Relaxed point defects in BaAgCuTe2 (P3m1)

Each is one defect in a periodic cell, named by the atoms that it adds and removes. Nearby atoms may have rearranged, and its site needn't be the most stable one. Unless it was free, the lattice is the bulk crystal's, which may come from another functional.

One interstitial H atom (Ag10Ba10Cu10HTe20, charge +1), loosely relaxed in r2SCAN:
51
Lattice="7.0098 -4.0471 7.8185 9.3464 0 -7.8185 4.6732 8.0942 7.8185" pbc="T T T"
Ag 11.805 -1.374 -2.864
Ag 9.405 2.734 -2.817
Te 7.037 1.416 -2.218
Te 11.705 1.327 -2.138
Te 14.054 -2.687 -1.951
Ba 4.748 0.021 -0.059
Ba 9.319 -0.006 -0.036
Ba 11.678 4.028 -0.026
Ba 14.024 0.029 0.081
Ba 14.036 7.964 0.093
Te 9.254 2.609 2.113
Te 4.798 2.707 2.121
Te 14.128 2.896 2.059
Te 11.397 6.624 2.126
Te 11.467 -1.482 2.154
Te 7.059 -1.371 2.161
Te 16.498 -1.431 2.183
H 1.702 1.838 2.174
Cu 9.201 -2.888 2.83
Cu 7.004 1.28 2.758
Cu 9.116 5.251 2.83
Cu 3.082 1.003 3.088
Cu 16.426 2.415 3.207
Cu 13.187 5.046 3.171
Cu 13.057 -3.251 3.268
Cu 10.8 0.814 3.251
Ag 14.025 2.757 4.884
Ag 6.958 -1.352 5.021
Ag 11.626 -1.343 5.019
Ag 4.671 2.697 4.98
Ag 9.34 2.693 4.979
Ag 18.681 2.806 4.977
Ag 6.992 6.781 4.99
Ag 11.716 6.8 4.98
Te 9.365 5.424 5.546
Te 7.003 1.35 5.647
Te 11.72 1.386 5.628
Te 16.358 1.377 5.624
Te 4.644 5.409 5.599
Te 14.066 5.461 5.603
Te 9.306 -2.691 5.693
Ba 7.09 4.105 7.721
Ba 11.71 4.096 7.747
Ba 14.032 0.015 7.776
Ba 9.387 0.055 7.805
Ba 16.279 4.031 7.793
Te 13.937 2.622 9.942
Te 9.435 2.789 9.937
Te 7.281 6.729 9.951
Cu 9.498 5.409 10.231
Cu 11.689 1.329 10.625

One interstitial H atom (Ag10Ba10Cu10HTe20, charge -1), relaxed in r2SCAN:
51
Lattice="7.0098 -4.0471 7.8185 9.3464 0 -7.8185 4.6732 8.0942 7.8185" pbc="T T T"
Ba 9.362 -0.042 -7.682
H 9.368 -0.018 -5.017
Cu 8.094 0.749 -4.294
Cu 10.656 0.747 -4.332
Ag 11.75 -1.383 -2.84
Ag 9.362 2.751 -2.827
Te 14.029 -2.734 -2.056
Te 6.921 1.446 -2.147
Te 11.731 1.362 -2.114
Ba 14.002 -0.072 0.045
Ba 4.68 0.049 0.046
Ba 9.268 0.06 -0.035
Ba 11.708 4.018 0.043
Te 11.487 -1.281 2.104
Te 16.438 -1.188 2.087
Te 14.007 2.558 2.133
Te 4.84 2.784 2.127
Te 7 -1.371 2.163
Te 9.339 2.684 2.169
Te 11.491 6.618 2.152
Cu 9.283 -2.65 2.521
Cu 16.342 1.387 2.581
Cu 11.665 1.324 2.674
Cu 7.032 1.449 2.808
Cu 9.226 5.346 2.838
Cu 14.026 6.628 3.545
Ag 11.577 -1.319 4.919
Ag 6.992 -1.406 5.025
Ag 4.701 2.717 4.961
Ag 9.344 2.703 5.038
Ag 14.071 2.698 4.955
Ag 18.732 2.709 5.038
Ag 11.658 6.773 5.039
Ag 7.002 6.768 5.064
Te 7.018 1.303 5.63
Te 11.709 1.373 5.61
Te 9.324 -2.706 5.741
Te 16.401 1.37 5.667
Te 4.69 5.396 5.694
Te 9.338 5.413 5.664
Te 14.021 5.358 5.739
Ba 9.436 0.01 7.808
Ba 14.084 0.097 7.813
Ba 6.992 3.949 7.811
Ba 11.657 4.022 7.805
Ba 16.354 4.066 7.881
Te 7.205 6.572 9.929
Te 9.404 2.67 10.001
Te 13.988 2.748 10.011
Cu 9.453 5.31 10.308
Cu 11.762 1.332 10.557

One interstitial H atom (Ag10Ba10Cu10HTe20, atomic moments summing to 0.8 μB), relaxed in r2SCAN:
51
Lattice="7.0098 -4.0471 7.8185 9.3464 0 -7.8185 4.6732 8.0942 7.8185" pbc="T T T"
H 9.352 -0.02 -5.011
Cu 10.682 0.74 -4.41
Cu 8.026 0.753 -4.426
Ag 11.69 -1.366 -2.814
Ag 9.334 2.726 -2.829
Te 14.021 -2.726 -2.174
Te 6.913 1.447 -2.205
Te 11.714 1.373 -2.144
Ba 13.988 -0.105 0.01
Ba 9.25 0.065 -0.014
Ba 11.741 3.997 0.026
Ba 14.041 8.048 0.034
Ba 4.68 0.064 0.062
Te 11.496 -1.294 2.08
Te 16.427 -1.257 2.114
Te 14.02 2.501 2.129
Te 4.865 2.809 2.137
Te 11.549 6.645 2.145
Te 6.995 -1.364 2.183
Te 9.376 2.735 2.175
Cu 9.288 -2.641 2.52
Cu 11.658 1.311 2.684
Cu 16.323 1.314 2.831
Cu 7.102 1.508 2.835
Cu 9.259 5.383 2.896
Cu 14.03 6.551 3.405
Ag 11.569 -1.279 4.89
Ag 4.703 2.686 4.948
Ag 14.075 2.711 4.948
Ag 7.031 -1.402 5.047
Ag 9.337 2.709 5.049
Ag 7.004 6.774 5.044
Ag 11.644 6.784 5.018
Ag 18.775 2.678 5.057
Te 7.018 1.301 5.647
Te 11.716 1.397 5.609
Te 9.348 -2.701 5.739
Te 16.418 1.377 5.66
Te 4.719 5.368 5.692
Te 9.323 5.422 5.686
Te 13.99 5.386 5.686
Ba 9.454 0.005 7.799
Ba 14.079 0.097 7.804
Ba 7.001 3.926 7.833
Ba 11.629 4.039 7.828
Ba 16.34 4.076 7.831
Te 9.369 2.646 10.016
Te 14.008 2.765 10.007
Te 7.146 6.586 9.96
Cu 11.736 1.387 10.552
Cu 9.445 5.309 10.629
